Relaxed structures from a DFT study of B2 adsorbed on Al-terminated θ-CuAl2(001)

They can include metastable forms and reference structures, such as a clean host or a free molecule. Learned potentials proposed many of the starting structures, and made any amorphous part.

A slab (Al64B2Cu24), relaxed in rev-vdW-DF2 with the first 48 atoms held:
90
Lattice="12.0884 0 0 0 12.0884 0 0 0 22.5" pbc="T T F"
Al 3.979 0.957 6
Al 10.023 0.957 6
Al 0.957 2.065 6
Al 7.001 2.065 6
Al 5.088 3.979 6
Al 11.132 3.979 6
Al 2.065 5.088 6
Al 8.11 5.088 6
Al 3.979 7.001 6
Al 10.023 7.001 6
Al 0.957 8.11 6
Al 7.001 8.11 6
Al 5.088 10.023 6
Al 11.132 10.023 6
Al 2.065 11.132 6
Al 8.11 11.132 6
Cu 0 0 7.218
Cu 6.044 0 7.218
Cu 3.022 3.022 7.218
Cu 9.066 3.022 7.218
Cu 0 6.044 7.218
Cu 6.044 6.044 7.218
Cu 3.022 9.066 7.218
Cu 9.066 9.066 7.218
Al 2.065 0.957 8.435
Al 8.11 0.957 8.435
Al 5.088 2.065 8.435
Al 11.132 2.065 8.435
Al 0.957 3.979 8.435
Al 7.001 3.979 8.435
Al 3.979 5.088 8.435
Al 10.023 5.088 8.435
Al 2.065 7.001 8.435
Al 8.11 7.001 8.435
Al 5.088 8.11 8.435
Al 11.132 8.11 8.435
Al 0.957 10.023 8.435
Al 7.001 10.023 8.435
Al 3.979 11.132 8.435
Al 10.023 11.132 8.435
Cu 0 0 9.653
Cu 6.044 0 9.653
Cu 3.022 3.022 9.653
Cu 9.066 3.022 9.653
Cu 0 6.044 9.653
Cu 6.044 6.044 9.653
Cu 3.022 9.066 9.653
Cu 9.066 9.066 9.653
Al 10.015 0.944 10.814
Al 0.947 2.076 10.816
Al 7.006 2.091 10.787
Al 5.114 3.984 10.787
Al 11.125 3.986 10.809
Al 2.078 5.095 10.814
Al 3.966 6.994 10.814
Al 0.931 8.105 10.787
Al 7.007 8.103 10.809
Al 5.097 10.013 10.817
Al 11.127 9.997 10.786
Al 8.117 11.144 10.814
Al 3.982 0.96 10.853
Al 8.108 5.087 10.89
Al 10.024 7.002 10.89
Al 2.062 11.129 10.853
Cu 6.04 0.055 12.144
Cu 3.077 3.018 12.144
Cu 9.073 3.026 12.113
Cu 12.085 6.037 12.113
Cu 6.048 6.051 12.114
Cu 2.967 9.071 12.144
Cu 9.06 9.063 12.113
Cu 0.004 12.033 12.144
Al 2.093 0.929 13.12
Al 8.152 0.947 13.11
Al 11.175 2.067 13.1
Al 5.381 2.359 13.051
Al 0.955 3.936 13.101
Al 3.97 5.129 13.11
Al 2.074 6.959 13.11
Al 5.089 8.152 13.1
Al 0.662 9.728 13.052
Al 6.958 10.021 13.1
Al 9.982 11.14 13.11
Al 3.95 11.161 13.119
Al 10.153 4.957 13.246
Al 7.981 7.13 13.245
Al 7.25 4.228 13.544
Al 10.882 7.859 13.543
B 8.522 5.499 14.649
B 9.612 6.589 14.647

A slab (Al64B2Cu24), relaxed in rev-vdW-DF2 with the first 48 atoms held:
90
Lattice="12.0884 0 0 0 12.0884 0 0 0 22.5" pbc="T T F"
Al 3.979 0.957 6
Al 10.023 0.957 6
Al 0.957 2.065 6
Al 7.001 2.065 6
Al 5.088 3.979 6
Al 11.132 3.979 6
Al 2.065 5.088 6
Al 8.11 5.088 6
Al 3.979 7.001 6
Al 10.023 7.001 6
Al 0.957 8.11 6
Al 7.001 8.11 6
Al 5.088 10.023 6
Al 11.132 10.023 6
Al 2.065 11.132 6
Al 8.11 11.132 6
Cu 0 0 7.218
Cu 6.044 0 7.218
Cu 3.022 3.022 7.218
Cu 9.066 3.022 7.218
Cu 0 6.044 7.218
Cu 6.044 6.044 7.218
Cu 3.022 9.066 7.218
Cu 9.066 9.066 7.218
Al 2.065 0.957 8.435
Al 8.11 0.957 8.435
Al 5.088 2.065 8.435
Al 11.132 2.065 8.435
Al 0.957 3.979 8.435
Al 7.001 3.979 8.435
Al 3.979 5.088 8.435
Al 10.023 5.088 8.435
Al 2.065 7.001 8.435
Al 8.11 7.001 8.435
Al 5.088 8.11 8.435
Al 11.132 8.11 8.435
Al 0.957 10.023 8.435
Al 7.001 10.023 8.435
Al 3.979 11.132 8.435
Al 10.023 11.132 8.435
Cu 0 0 9.653
Cu 6.044 0 9.653
Cu 3.022 3.022 9.653
Cu 9.066 3.022 9.653
Cu 0 6.044 9.653
Cu 6.044 6.044 9.653
Cu 3.022 9.066 9.653
Cu 9.066 9.066 9.653
Al 0.907 2.06 10.717
Al 3.961 0.962 10.84
Al 7.009 2.074 10.781
Al 5.078 3.944 10.836
Al 11.147 4.012 10.817
Al 2.065 5.136 10.784
Al 3.995 6.995 10.792
Al 9.975 6.983 10.809
Al 0.98 8.13 10.839
Al 6.978 8.118 10.813
Al 5.092 10.043 10.832
Al 11.147 10.009 10.8
Al 2.075 11.143 10.802
Al 8.124 11.17 10.807
Al 10.043 0.99 10.888
Al 8.082 5.034 10.896
Cu 2.851 3.027 11.991
Cu 6.012 0.076 12.149
Cu 0.002 6.132 12.121
Cu 3.063 9.12 12.143
Cu 9.034 9.08 12.108
Cu 12.079 12.083 12.095
Cu 9.178 3.03 12.246
Cu 5.998 5.969 12.177
Al 2.337 7.009 13.047
Al 8.138 0.927 13.129
Al 11.541 2.308 13.05
Al 6.848 3.694 13.058
Al 10.001 5.222 13.122
Al 8.083 6.999 13.124
Al 5.17 8.137 13.12
Al 11.148 8.225 13.088
Al 0.961 10.041 13.137
Al 6.971 10.054 13.107
Al 3.923 11.23 13.108
Al 9.992 11.158 13.107
Al 1.997 0.851 13.353
Al 4.805 1.985 13.442
Al 4.115 4.841 13.401
Al 1.332 4.657 13.48
B 1.317 2.7 14.086
B 2.928 3.002 14.072
